Relaxed structures from a DFT study of these cases:
- a 2-atom Pd cluster on bare monoclinic HfO2(-111)
- a single Pd adatom on bare monoclinic HfO2(-111)
- a 3-atom Pd cluster on bare monoclinic HfO2(-111)
- a 4-atom Pd cluster on bare monoclinic HfO2(-111)
- a 5-atom Pd cluster on bare monoclinic HfO2(-111)
- a 6-atom Pd cluster on bare monoclinic HfO2(-111)

They can include metastable forms and reference structures, such as a clean host or a free molecule. Learned potentials proposed many of the starting structures, and made any amorphous part.

A slab (Hf36O72Pd5, net moment 2 μB), relaxed in rev-vdW-DF2 with the first 36 atoms held:
113
Lattice="11.8704 0 0 -4.9449 11.0328 0 0 0 27.3" pbc="T T F"
O 7.924 3.174 2
O 2.319 6.852 2
O -3.286 10.529 2
O 10.59 0.416 2.448
O 4.985 4.093 2.448
O -0.62 7.771 2.448
O 4.385 0.5 2.553
O -1.22 4.177 2.553
O 5.045 7.855 2.553
O 8.164 0.628 2.949
Hf 9.442 2.306 2.904
O 2.559 4.306 2.949
Hf 3.837 5.984 2.904
O -3.046 7.983 2.949
Hf -1.768 9.662 2.904
O 1.771 1.988 3.136
O 8.036 5.665 3.136
O 2.431 9.343 3.136
Hf 3.79 2.556 3.16
Hf -1.815 6.234 3.16
Hf 4.451 9.911 3.16
Hf 6.25 0.095 3.445
Hf 0.579 0.316 3.425
Hf 0.645 3.772 3.445
Hf 6.844 3.994 3.425
Hf 6.91 7.45 3.445
Hf 1.239 7.671 3.425
O 5.826 2.098 3.943
O 0.221 5.776 3.943
O 6.486 9.454 3.943
O -0.571 2.208 4.154
O 5.695 5.886 4.154
O 0.09 9.564 4.154
O 8.513 3.06 4.492
O 2.908 6.738 4.492
O -2.697 10.416 4.492
O 3.721 2.897 5.128
O -1.873 6.559 5.148
O 4.396 10.261 5.149
O 6.639 0.16 5.514
O 1.024 3.866 5.504
O 7.307 7.537 5.513
O 6.492 3.946 5.749
O 0.895 7.619 5.75
O 0.225 0.259 5.752
Hf -0.123 5.695 6.047
Hf 6.144 9.382 6.046
Hf 5.486 2.026 6.065
O 4.22 0.417 6.244
O 4.868 7.787 6.179
Hf -0.277 2.248 6.307
O -1.394 4.104 6.256
Hf 5.982 5.92 6.294
Hf 0.376 9.594 6.301
Hf 8.523 3.498 6.531
Hf 2.936 7.211 6.501
Hf -2.679 10.89 6.518
O 9.662 1.66 6.601
O 4.041 5.365 6.612
O -1.583 9.023 6.56
Hf 8.37 0.095 6.784
Hf 2.768 3.747 6.759
Hf -2.832 7.436 6.763
O 1.747 1.839 7.071
O 8.042 5.495 7.083
O 2.435 9.195 7.094
O 7.237 1.91 7.273
O 1.612 5.593 7.317
O -3.993 9.273 7.326
O 4.448 2.891 7.608
O -1.06 6.588 7.681
O 5.18 10.206 7.693
O 6.048 6.499 8.299
O -0.272 2.701 8.35
O 0.347 9.888 8.353
O 3.228 7.259 8.644
O 8.816 3.53 8.719
O -2.36 10.928 8.66
O 8.035 0.009 8.897
O 2.419 3.659 8.899
O -3.164 7.347 8.869
O 6.37 3.84 9.297
Hf 7.74 5.438 9.314
Hf 2.114 9.101 9.333
O 5.557 1.409 9.432
Hf 1.36 1.784 9.413
Hf 1.999 5.687 9.371
Hf -3.586 9.344 9.387
Hf 7.533 1.984 9.491
Hf 4.411 3.228 9.648
O 0.234 0.08 9.688
Hf -1.116 6.915 9.663
Hf 5.152 10.525 9.67
O 0.917 7.473 9.791
O 0.095 5.149 9.872
Hf 5.081 7.113 9.913
Hf -0.562 10.824 9.905
Hf -1.21 3.486 9.968
O 6.406 8.778 9.988
O 9.659 1.508 10.242
O 3.854 5.311 10.26
O -1.736 8.947 10.309
O -2.317 5.396 10.372
O 3.942 8.992 10.381
O 3.213 1.62 10.491
O 6.565 6.095 10.833
O 1.069 10.021 10.846
O 0.345 2.618 10.866
Pd 6.545 3.796 11.532
Pd 6.516 0.647 12.03
Pd 8.656 2.21 11.99
Pd 4.469 2.219 12.24
Pd 6.667 2.575 13.752

A slab (Hf36O72Pd6, net moment 2 μB), relaxed in r2SCAN+rVV10 with the first 36 atoms held:
114
Lattice="11.8704 0 0 -4.9449 11.0328 0 0 0 27.3" pbc="T T F"
O 7.924 3.174 2
O 2.319 6.852 2
O -3.286 10.529 2
O 10.59 0.416 2.448
O 4.985 4.093 2.448
O -0.62 7.771 2.448
O 4.385 0.5 2.553
O -1.22 4.177 2.553
O 5.045 7.855 2.553
O 8.164 0.628 2.949
Hf 9.442 2.306 2.904
O 2.559 4.306 2.949
Hf 3.837 5.984 2.904
O -3.046 7.983 2.949
Hf -1.768 9.662 2.904
O 1.771 1.988 3.136
O 8.036 5.665 3.136
O 2.431 9.343 3.136
Hf 3.79 2.556 3.16
Hf -1.815 6.234 3.16
Hf 4.451 9.911 3.16
Hf 6.25 0.095 3.445
Hf 0.579 0.316 3.425
Hf 0.645 3.772 3.445
Hf 6.844 3.994 3.425
Hf 6.91 7.45 3.445
Hf 1.239 7.671 3.425
O 5.826 2.098 3.943
O 0.221 5.776 3.943
O 6.486 9.454 3.943
O -0.571 2.208 4.154
O 5.695 5.886 4.154
O 0.09 9.564 4.154
O 8.513 3.06 4.492
O 2.908 6.738 4.492
O -2.697 10.416 4.492
O 3.731 2.889 5.12
O -1.871 6.549 5.132
O 4.396 10.255 5.135
O 6.636 0.165 5.507
O 1.021 3.859 5.493
O 7.296 7.532 5.5
O 0.227 0.26 5.73
O 6.494 3.944 5.734
O 0.897 7.618 5.733
Hf -0.123 5.697 6.033
Hf 6.141 9.385 6.029
Hf 5.495 2.029 6.053
O 4.231 0.419 6.24
O 4.878 7.785 6.192
Hf -0.283 2.239 6.285
O -1.379 4.103 6.261
Hf 5.98 5.912 6.277
Hf 0.372 9.589 6.278
Hf 8.534 3.513 6.519
Hf 2.942 7.211 6.482
O -1.588 9.026 6.533
Hf -2.67 10.892 6.489
O 9.65 1.666 6.569
O 4.034 5.362 6.582
Hf 2.769 3.748 6.728
Hf -2.838 7.435 6.728
Hf 8.369 0.101 6.759
O 1.756 1.837 7.034
O 8.034 5.499 7.059
O 2.435 9.194 7.061
O 7.248 1.93 7.261
O 1.615 5.591 7.278
O -3.989 9.288 7.279
O 4.462 2.906 7.589
O -1.071 6.6 7.637
O 5.174 10.23 7.647
O -0.284 2.615 8.317
O 6.028 6.438 8.276
O 0.354 9.882 8.312
O 3.199 7.248 8.611
O -2.373 10.931 8.624
O 8.836 3.565 8.701
O 2.41 3.653 8.846
O -3.176 7.36 8.806
O 8.023 0.001 8.86
Hf 1.367 1.759 9.339
Hf 7.699 5.467 9.325
Hf 1.981 5.671 9.323
Hf 2.113 9.091 9.282
Hf -3.6 9.346 9.33
O 5.59 1.4 9.425
Hf 7.573 2 9.448
O 6.385 3.829 9.371
Hf 4.409 3.218 9.602
Hf -1.11 6.967 9.602
Hf 5.149 10.519 9.617
O 0.239 0.069 9.674
O 0.916 7.454 9.737
O 0.049 5.146 9.78
Hf -0.556 10.829 9.845
Hf -1.175 3.465 9.945
Hf 5.067 7.115 9.869
O 6.38 8.778 9.865
O 9.644 1.475 10.194
O 3.842 5.294 10.196
O -1.743 8.957 10.236
O 3.933 8.992 10.325
O 3.221 1.633 10.412
O -2.348 5.569 10.415
O 0.376 2.608 10.801
O 6.558 6.191 10.784
O 1.015 9.937 10.783
Pd 6.477 3.458 11.558
Pd 8.951 4.157 11.889
Pd 8.528 1.616 12.027
Pd 6.288 0.368 12.18
Pd 4.376 2.092 12.248
Pd 6.612 2.298 13.787

A slab (Hf36O72Pd6), relaxed in r2SCAN+rVV10 with the first 36 atoms held:
114
Lattice="11.8704 0 0 -4.9449 11.0328 0 0 0 27.3" pbc="T T F"
O 7.924 3.174 2
O 2.319 6.852 2
O -3.286 10.529 2
O 10.59 0.416 2.448
O 4.985 4.093 2.448
O -0.62 7.771 2.448
O 4.385 0.5 2.553
O -1.22 4.177 2.553
O 5.045 7.855 2.553
O 8.164 0.628 2.949
Hf 9.442 2.306 2.904
O 2.559 4.306 2.949
Hf 3.837 5.984 2.904
O -3.046 7.983 2.949
Hf -1.768 9.662 2.904
O 1.771 1.988 3.136
O 8.036 5.665 3.136
O 2.431 9.343 3.136
Hf 3.79 2.556 3.16
Hf -1.815 6.234 3.16
Hf 4.451 9.911 3.16
Hf 6.25 0.095 3.445
Hf 0.579 0.316 3.425
Hf 0.645 3.772 3.445
Hf 6.844 3.994 3.425
Hf 6.91 7.45 3.445
Hf 1.239 7.671 3.425
O 5.826 2.098 3.943
O 0.221 5.776 3.943
O 6.486 9.454 3.943
O -0.571 2.208 4.154
O 5.695 5.886 4.154
O 0.09 9.564 4.154
O 8.513 3.06 4.492
O 2.908 6.738 4.492
O -2.697 10.416 4.492
O 3.732 2.903 5.118
O -1.87 6.562 5.131
O 4.399 10.258 5.134
O 6.636 0.162 5.502
O 1.027 3.862 5.495
O 7.297 7.537 5.5
O 0.228 0.264 5.732
O 6.492 3.949 5.73
O 0.896 7.622 5.733
Hf 5.491 2.031 6.05
Hf -0.122 5.699 6.03
Hf 6.142 9.387 6.03
O 4.223 0.419 6.205
O -1.383 4.107 6.225
O 4.873 7.786 6.174
Hf -0.282 2.246 6.285
Hf 5.98 5.917 6.28
Hf 0.372 9.596 6.275
Hf 8.535 3.521 6.508
Hf 2.941 7.216 6.482
Hf -2.668 10.899 6.491
O 9.658 1.669 6.576
O 4.043 5.363 6.606
O -1.581 9.032 6.559
Hf 2.775 3.746 6.737
Hf -2.839 7.442 6.73
Hf 8.372 0.102 6.753
O 1.752 1.842 7.043
O 8.034 5.51 7.051
O 2.433 9.196 7.058
O 7.255 1.923 7.232
O 1.616 5.601 7.28
O -3.99 9.291 7.281
O 4.439 2.852 7.593
O -1.076 6.596 7.634
O 5.174 10.222 7.656
O -0.271 2.664 8.315
O 6.053 6.503 8.275
O 0.374 9.961 8.305
O 3.218 7.267 8.613
O -2.367 10.942 8.625
O 8.876 3.587 8.665
O 8.029 0.031 8.848
O -3.181 7.367 8.812
O 2.436 3.677 8.858
O 6.41 3.835 9.164
Hf 1.39 1.78 9.336
Hf 7.7 5.439 9.291
Hf 1.983 5.684 9.321
Hf 2.107 9.124 9.281
Hf -3.603 9.356 9.329
Hf 7.57 2.048 9.403
O 5.626 1.444 9.518
O 0.231 0.091 9.632
Hf 4.475 3.269 9.616
Hf -1.114 6.975 9.595
Hf 5.144 10.557 9.623
O 0.909 7.48 9.675
O 0.065 5.164 9.82
Hf 5.046 7.154 9.844
Hf -1.171 3.471 9.941
O 6.391 8.79 9.926
Hf -0.558 10.852 9.853
O 9.608 1.504 10.229
O 3.845 5.34 10.203
O -1.737 8.97 10.22
O 3.93 9.021 10.316
O 3.232 1.646 10.398
O -2.338 5.557 10.386
O 0.372 2.606 10.797
O 6.482 6.096 10.799
O 0.998 9.925 10.791
Pd 8.761 4.181 11.795
Pd 8.222 1.706 11.927
Pd 6.188 4.219 11.909
Pd 4.408 2.207 12.139
Pd 6.091 0.272 12.292
Pd 6.459 2.385 13.673

A slab (Hf36O72Pd6), relaxed in r2SCAN+rVV10 with the first 36 atoms held:
114
Lattice="11.8704 0 0 -4.9449 11.0328 0 0 0 27.3" pbc="T T F"
O 7.924 3.174 2
O 2.319 6.852 2
O -3.286 10.529 2
O 10.59 0.416 2.448
O 4.985 4.093 2.448
O -0.62 7.771 2.448
O 4.385 0.5 2.553
O -1.22 4.177 2.553
O 5.045 7.855 2.553
O 8.164 0.628 2.949
Hf 9.442 2.306 2.904
O 2.559 4.306 2.949
Hf 3.837 5.984 2.904
O -3.046 7.983 2.949
Hf -1.768 9.662 2.904
O 1.771 1.988 3.136
O 8.036 5.665 3.136
O 2.431 9.343 3.136
Hf 3.79 2.556 3.16
Hf -1.815 6.234 3.16
Hf 4.451 9.911 3.16
Hf 6.25 0.095 3.445
Hf 0.579 0.316 3.425
Hf 0.645 3.772 3.445
Hf 6.844 3.994 3.425
Hf 6.91 7.45 3.445
Hf 1.239 7.671 3.425
O 5.826 2.098 3.943
O 0.221 5.776 3.943
O 6.486 9.454 3.943
O -0.571 2.208 4.154
O 5.695 5.886 4.154
O 0.09 9.564 4.154
O 8.513 3.06 4.492
O 2.908 6.738 4.492
O -2.697 10.416 4.492
O 3.738 2.889 5.134
O -1.864 6.583 5.131
O 4.39 10.265 5.119
O 6.638 0.187 5.497
O 1.034 3.859 5.499
O 7.296 7.52 5.499
O 0.223 0.273 5.729
O 6.496 3.94 5.732
O 0.89 7.622 5.738
Hf 5.485 2.017 6.033
Hf -0.124 5.709 6.029
Hf 6.152 9.388 6.057
O 4.215 0.433 6.208
O -1.396 4.108 6.168
O 4.88 7.773 6.199
Hf -0.288 2.24 6.276
Hf 5.974 5.92 6.264
Hf 0.383 9.611 6.284
Hf 8.543 3.537 6.476
Hf 2.936 7.221 6.494
Hf -2.683 10.87 6.511
O 9.647 1.688 6.612
O 4.024 5.348 6.555
O -1.541 9.029 6.581
Hf 2.767 3.763 6.732
Hf -2.838 7.475 6.745
Hf 8.385 0.065 6.752
O 1.765 1.835 7.048
O 8.027 5.522 7.047
O 2.418 9.198 7.057
O -3.961 9.282 7.246
O 7.222 1.925 7.295
O 1.611 5.604 7.287
O 4.525 2.902 7.649
O 5.095 10.199 7.593
O -1.098 6.528 7.653
O -0.226 2.818 8.281
O 5.964 6.283 8.299
O 0.433 10.111 8.296
O 8.833 3.612 8.609
O 3.241 7.242 8.615
O -2.331 10.944 8.642
O 2.429 3.685 8.828
O -3.175 7.388 8.812
O 8.068 0.017 8.899
O 0.141 0.145 9.141
Hf 7.699 5.455 9.242
Hf 1.426 1.743 9.264
Hf 7.604 2.031 9.334
Hf 2.009 5.681 9.328
Hf 2.037 9.148 9.35
O 6.276 8.789 9.518
Hf -3.63 9.404 9.471
Hf 4.484 3.29 9.606
Hf -1.123 6.872 9.62
O 0.893 7.452 9.619
Hf 5.141 10.583 9.64
O 6.504 3.828 9.66
Hf -1.214 3.493 9.848
O 5.699 1.523 9.854
O 0.115 5.127 9.922
Hf 5.054 7.166 9.854
Hf -0.514 10.9 9.903
O -1.519 8.903 10.051
O 3.877 5.288 10.236
O 9.445 1.732 10.272
O 3.274 1.808 10.38
O -2.367 5.347 10.356
O 3.87 8.945 10.402
O 0.265 2.48 10.804
O 6.646 6.321 10.795
O 0.996 9.974 10.8
Pd 8.373 7.231 11.624
Pd 2.2 0.443 11.652
Pd 11.278 0.763 11.801
Pd -1.665 8.997 12.111
Pd -4.231 9.519 12.247
Pd 5.103 9.559 12.166

A slab (Hf36O72Pd6), relaxed in r2SCAN+rVV10 with the first 36 atoms held:
114
Lattice="11.8704 0 0 -4.9449 11.0328 0 0 0 27.3" pbc="T T F"
O 7.924 3.174 2
O 2.319 6.852 2
O -3.286 10.529 2
O 10.59 0.416 2.448
O 4.985 4.093 2.448
O -0.62 7.771 2.448
O 4.385 0.5 2.553
O -1.22 4.177 2.553
O 5.045 7.855 2.553
O 8.164 0.628 2.949
Hf 9.442 2.306 2.904
O 2.559 4.306 2.949
Hf 3.837 5.984 2.904
O -3.046 7.983 2.949
Hf -1.768 9.662 2.904
O 1.771 1.988 3.136
O 8.036 5.665 3.136
O 2.431 9.343 3.136
Hf 3.79 2.556 3.16
Hf -1.815 6.234 3.16
Hf 4.451 9.911 3.16
Hf 6.25 0.095 3.445
Hf 0.579 0.316 3.425
Hf 0.645 3.772 3.445
Hf 6.844 3.994 3.425
Hf 6.91 7.45 3.445
Hf 1.239 7.671 3.425
O 5.826 2.098 3.943
O 0.221 5.776 3.943
O 6.486 9.454 3.943
O -0.571 2.208 4.154
O 5.695 5.886 4.154
O 0.09 9.564 4.154
O 8.513 3.06 4.492
O 2.908 6.738 4.492
O -2.697 10.416 4.492
O 3.732 2.907 5.117
O -1.869 6.566 5.131
O 4.401 10.262 5.133
O 6.637 0.161 5.501
O 1.029 3.862 5.495
O 7.299 7.538 5.499
O 0.227 0.265 5.732
O 6.491 3.951 5.729
O 0.896 7.623 5.732
Hf 5.49 2.03 6.049
Hf -0.12 5.698 6.029
Hf 6.143 9.386 6.031
O 4.221 0.42 6.2
O -1.385 4.109 6.217
O 4.872 7.787 6.168
Hf -0.281 2.247 6.283
Hf 5.982 5.917 6.279
Hf 0.373 9.597 6.274
Hf 8.535 3.523 6.507
Hf 2.942 7.218 6.481
Hf -2.669 10.9 6.492
O 9.663 1.669 6.58
O 4.047 5.364 6.612
O -1.578 9.031 6.561
Hf 8.372 0.105 6.75
Hf 2.777 3.747 6.738
Hf -2.839 7.443 6.731
O 1.752 1.843 7.043
O 8.036 5.51 7.051
O 2.437 9.197 7.056
O 7.255 1.924 7.228
O 1.618 5.602 7.279
O -3.99 9.29 7.283
O 4.438 2.848 7.593
O -1.077 6.588 7.635
O 5.173 10.218 7.657
O -0.267 2.688 8.312
O 6.056 6.513 8.274
O 0.381 9.973 8.302
O 3.226 7.272 8.611
O -2.362 10.941 8.624
O 8.88 3.585 8.659
O 8.032 0.035 8.844
O -3.179 7.366 8.816
O 2.438 3.68 8.859
O 6.409 3.84 9.15
Hf 1.391 1.784 9.335
Hf 7.702 5.438 9.29
Hf 1.99 5.686 9.319
Hf 2.115 9.126 9.275
Hf -3.599 9.356 9.329
Hf 7.573 2.051 9.398
O 5.631 1.449 9.524
O 0.23 0.096 9.614
Hf 4.48 3.273 9.617
Hf -1.106 6.978 9.591
Hf 5.145 10.563 9.623
O 0.913 7.485 9.661
O 0.08 5.169 9.83
Hf 5.051 7.159 9.843
Hf -1.169 3.48 9.937
O 6.397 8.795 9.937
Hf -0.554 10.855 9.852
O 9.605 1.509 10.236
O 3.85 5.343 10.204
O -1.732 8.969 10.22
O 3.933 9.026 10.315
O 3.229 1.644 10.392
O -2.32 5.543 10.374
O 0.371 2.609 10.795
O 6.482 6.093 10.798
O 1.006 9.925 10.787
Pd 8.699 4.219 11.776
Pd 8.202 1.733 11.926
Pd 6.138 4.215 11.912
Pd 4.399 2.178 12.133
Pd 6.099 0.262 12.297
Pd 6.439 2.381 13.677

A slab (Hf36O72Pd6, net moment 2 μB), relaxed in r2SCAN+rVV10 with the first 36 atoms held:
114
Lattice="11.8704 0 0 -4.9449 11.0328 0 0 0 27.3" pbc="T T F"
O 7.924 3.174 2
O 2.319 6.852 2
O -3.286 10.529 2
O 10.59 0.416 2.448
O 4.985 4.093 2.448
O -0.62 7.771 2.448
O 4.385 0.5 2.553
O -1.22 4.177 2.553
O 5.045 7.855 2.553
O 8.164 0.628 2.949
Hf 9.442 2.306 2.904
O 2.559 4.306 2.949
Hf 3.837 5.984 2.904
O -3.046 7.983 2.949
Hf -1.768 9.662 2.904
O 1.771 1.988 3.136
O 8.036 5.665 3.136
O 2.431 9.343 3.136
Hf 3.79 2.556 3.16
Hf -1.815 6.234 3.16
Hf 4.451 9.911 3.16
Hf 6.25 0.095 3.445
Hf 0.579 0.316 3.425
Hf 0.645 3.772 3.445
Hf 6.844 3.994 3.425
Hf 6.91 7.45 3.445
Hf 1.239 7.671 3.425
O 5.826 2.098 3.943
O 0.221 5.776 3.943
O 6.486 9.454 3.943
O -0.571 2.208 4.154
O 5.695 5.886 4.154
O 0.09 9.564 4.154
O 8.513 3.06 4.492
O 2.908 6.738 4.492
O -2.697 10.416 4.492
O 3.73 2.892 5.118
O -1.872 6.551 5.132
O 4.396 10.258 5.133
O 6.638 0.165 5.506
O 1.022 3.86 5.493
O 7.299 7.532 5.499
O 0.226 0.262 5.731
O 6.493 3.946 5.732
O 0.896 7.62 5.732
Hf -0.122 5.695 6.032
Hf 6.143 9.383 6.028
Hf 5.495 2.029 6.052
O 4.229 0.421 6.233
O -1.383 4.104 6.247
O 4.875 7.787 6.179
Hf -0.282 2.24 6.285
Hf 5.981 5.913 6.275
Hf 0.373 9.589 6.277
Hf 8.534 3.516 6.519
Hf 2.942 7.214 6.481
O -1.583 9.025 6.537
Hf -2.669 10.894 6.489
O 9.656 1.667 6.574
O 4.037 5.364 6.581
Hf 2.769 3.752 6.727
Hf -2.837 7.438 6.727
Hf 8.37 0.103 6.756
O 1.76 1.837 7.034
O 8.036 5.5 7.057
O 2.44 9.195 7.058
O 7.249 1.932 7.257
O 1.614 5.594 7.28
O -3.988 9.288 7.279
O 4.461 2.906 7.585
O -1.068 6.599 7.638
O 5.174 10.223 7.646
O -0.273 2.642 8.313
O 6.033 6.454 8.273
O 0.355 9.884 8.31
O 3.204 7.25 8.609
O -2.363 10.93 8.622
O 8.838 3.567 8.702
O 2.412 3.658 8.846
O -3.175 7.361 8.805
O 8.023 0.003 8.856
Hf 1.375 1.76 9.335
Hf 7.703 5.468 9.32
Hf 1.987 5.675 9.323
Hf 2.119 9.093 9.279
Hf -3.594 9.346 9.328
O 5.59 1.404 9.414
Hf 7.575 1.998 9.442
O 6.384 3.833 9.356
Hf 4.41 3.224 9.599
Hf -1.107 6.969 9.602
Hf 5.155 10.519 9.613
O 0.242 0.073 9.65
O 0.918 7.46 9.731
O 0.059 5.151 9.796
Hf -0.549 10.835 9.84
Hf -1.167 3.468 9.944
Hf 5.072 7.119 9.868
O 6.39 8.783 9.879
O 9.663 1.475 10.171
O 3.848 5.297 10.197
O -1.736 8.955 10.232
O 3.936 8.991 10.322
O 3.222 1.636 10.41
O -2.347 5.569 10.414
O 0.382 2.607 10.798
O 6.561 6.187 10.779
O 1.024 9.948 10.782
Pd 6.507 3.456 11.535
Pd 8.963 4.183 11.915
Pd 8.585 1.627 12.013
Pd 6.34 0.41 12.141
Pd 4.395 2.108 12.239
Pd 6.681 2.322 13.768

A slab (Hf36O72Pd6), relaxed in r2SCAN+rVV10 with the first 36 atoms held:
114
Lattice="11.8704 0 0 -4.9449 11.0328 0 0 0 27.3" pbc="T T F"
O 7.924 3.174 2
O 2.319 6.852 2
O -3.286 10.529 2
O 10.59 0.416 2.448
O 4.985 4.093 2.448
O -0.62 7.771 2.448
O 4.385 0.5 2.553
O -1.22 4.177 2.553
O 5.045 7.855 2.553
O 8.164 0.628 2.949
Hf 9.442 2.306 2.904
O 2.559 4.306 2.949
Hf 3.837 5.984 2.904
O -3.046 7.983 2.949
Hf -1.768 9.662 2.904
O 1.771 1.988 3.136
O 8.036 5.665 3.136
O 2.431 9.343 3.136
Hf 3.79 2.556 3.16
Hf -1.815 6.234 3.16
Hf 4.451 9.911 3.16
Hf 6.25 0.095 3.445
Hf 0.579 0.316 3.425
Hf 0.645 3.772 3.445
Hf 6.844 3.994 3.425
Hf 6.91 7.45 3.445
Hf 1.239 7.671 3.425
O 5.826 2.098 3.943
O 0.221 5.776 3.943
O 6.486 9.454 3.943
O -0.571 2.208 4.154
O 5.695 5.886 4.154
O 0.09 9.564 4.154
O 8.513 3.06 4.492
O 2.908 6.738 4.492
O -2.697 10.416 4.492
O 3.717 2.909 5.119
O -1.871 6.559 5.133
O 4.411 10.271 5.128
O 6.635 0.158 5.492
O 1.036 3.859 5.502
O 7.3 7.531 5.501
O 0.247 0.282 5.745
O 6.49 3.955 5.731
O 0.89 7.616 5.739
Hf 5.489 2.026 6.028
Hf -0.109 5.692 6.04
Hf 6.148 9.384 6.027
O 4.222 0.415 6.201
O -1.39 4.109 6.211
O 4.876 7.794 6.174
Hf -0.271 2.261 6.293
Hf 5.971 5.925 6.291
Hf 0.369 9.591 6.268
Hf 8.53 3.521 6.503
Hf 2.933 7.209 6.482
O -1.586 9.021 6.546
Hf -2.665 10.906 6.503
O 9.678 1.676 6.598
O 4.039 5.363 6.576
Hf 8.377 0.11 6.727
Hf -2.837 7.435 6.729
Hf 2.779 3.771 6.773
O 2.442 9.207 7.037
O 1.761 1.863 7.114
O 8.013 5.505 7.074
O 7.252 1.92 7.208
O 1.612 5.598 7.307
O -3.998 9.278 7.284
O 4.444 2.845 7.561
O -1.104 6.557 7.644
O 5.189 10.231 7.645
O -0.229 2.791 8.317
O 5.975 6.442 8.319
O 0.369 9.92 8.294
O 3.254 7.277 8.575
O -2.343 10.881 8.603
O 8.837 3.539 8.653
O 8.058 0.03 8.822
O -3.2 7.36 8.831
O 2.585 3.777 8.977
Hf 2.13 9.114 9.243
O 6.399 3.767 9.279
Hf 7.664 5.414 9.283
Hf -3.599 9.355 9.323
O 5.629 1.317 9.423
Hf 1.382 1.825 9.385
Hf 7.587 1.989 9.399
Hf 1.959 5.775 9.427
O 0.254 0.135 9.59
Hf 4.533 3.013 9.594
Hf -1.166 6.919 9.603
O 0.852 7.526 9.581
Hf 5.162 10.6 9.6
Hf -1.21 3.523 9.915
O 0.071 5.205 9.907
Hf 5.028 7.243 9.912
Hf -0.57 10.729 9.867
O 6.391 8.851 9.952
O 9.654 1.562 10.197
O -2.363 5.394 10.299
O -1.748 8.934 10.255
O 3.944 9.09 10.294
O 3.236 1.495 10.426
O 0.35 2.652 10.807
O 3.448 6.112 10.769
O 6.54 6.166 10.806
O 1.065 9.925 10.784
Pd 8.441 2.323 11.823
Pd 4.162 4.447 11.755
Pd 6.581 0.427 12.041
Pd 6.691 4.388 11.997
Pd 4.553 1.967 12.184
Pd 6.567 2.455 13.629

A slab (Hf36O72Pd6), relaxed in PBEsol with the first 36 atoms held:
114
Lattice="11.8704 0 0 -4.9449 11.0328 0 0 0 27.3" pbc="T T F"
O 7.924 3.174 2
O 2.319 6.852 2
O -3.286 10.529 2
O 10.59 0.416 2.448
O 4.985 4.093 2.448
O -0.62 7.771 2.448
O 4.385 0.5 2.553
O -1.22 4.177 2.553
O 5.045 7.855 2.553
O 8.164 0.628 2.949
Hf 9.442 2.306 2.904
O 2.559 4.306 2.949
Hf 3.837 5.984 2.904
O -3.046 7.983 2.949
Hf -1.768 9.662 2.904
O 1.771 1.988 3.136
O 8.036 5.665 3.136
O 2.431 9.343 3.136
Hf 3.79 2.556 3.16
Hf -1.815 6.234 3.16
Hf 4.451 9.911 3.16
Hf 6.25 0.095 3.445
Hf 0.579 0.316 3.425
Hf 0.645 3.772 3.445
Hf 6.844 3.994 3.425
Hf 6.91 7.45 3.445
Hf 1.239 7.671 3.425
O 5.826 2.098 3.943
O 0.221 5.776 3.943
O 6.486 9.454 3.943
O -0.571 2.208 4.154
O 5.695 5.886 4.154
O 0.09 9.564 4.154
O 8.513 3.06 4.492
O 2.908 6.738 4.492
O -2.697 10.416 4.492
O 3.737 2.888 5.134
O -1.864 6.577 5.129
O 4.388 10.264 5.117
O 6.636 0.188 5.496
O 1.031 3.86 5.499
O 7.293 7.518 5.496
O 0.224 0.272 5.722
O 6.496 3.938 5.729
O 0.893 7.62 5.735
Hf 5.481 2.011 6.027
Hf -0.126 5.703 6.023
Hf 6.149 9.383 6.049
O 4.211 0.431 6.203
O -1.399 4.105 6.17
O 4.877 7.77 6.196
Hf -0.287 2.239 6.273
Hf 5.976 5.921 6.263
Hf 0.386 9.612 6.28
Hf 8.538 3.535 6.476
Hf 2.932 7.219 6.494
Hf -2.689 10.869 6.508
O 9.646 1.689 6.613
O 4.026 5.347 6.56
O -1.538 9.029 6.58
Hf 2.767 3.764 6.736
Hf -2.835 7.478 6.742
Hf 8.386 0.067 6.754
O 1.758 1.836 7.045
O 8.021 5.52 7.047
O 2.413 9.196 7.057
O -3.959 9.278 7.236
O 7.223 1.924 7.291
O 1.615 5.6 7.285
O 4.52 2.895 7.647
O -1.097 6.528 7.645
O 5.091 10.195 7.584
O -0.231 2.819 8.281
O 5.967 6.3 8.297
O 0.435 10.118 8.291
O 8.828 3.618 8.613
O 3.238 7.248 8.62
O -2.329 10.945 8.635
O 2.426 3.676 8.83
O -3.171 7.388 8.799
O 8.069 0.018 8.896
O 0.142 0.138 9.099
Hf 7.697 5.456 9.237
Hf 1.421 1.733 9.255
Hf 7.601 2.033 9.329
Hf 2.011 5.679 9.324
Hf 2.036 9.144 9.344
O 6.274 8.79 9.503
Hf -3.63 9.405 9.46
Hf 4.476 3.284 9.604
O 6.495 3.831 9.645
Hf -1.124 6.866 9.614
O 0.893 7.447 9.616
Hf 5.144 10.59 9.632
Hf -1.217 3.489 9.847
O 5.697 1.53 9.866
O 0.114 5.121 9.924
Hf 5.055 7.171 9.854
Hf -0.508 10.9 9.9
O -1.503 8.901 10.028
O 3.879 5.283 10.223
O 9.438 1.735 10.265
O 3.266 1.796 10.389
O -2.37 5.351 10.356
O 3.87 8.947 10.406
O 0.256 2.467 10.805
O 6.64 6.312 10.8
O 0.996 9.969 10.793
Pd 2.166 0.433 11.621
Pd 8.366 7.218 11.566
Pd 11.296 0.769 11.768
Pd -1.728 9.03 12.055
Pd 5.102 9.576 12.127
Pd -4.248 9.504 12.197
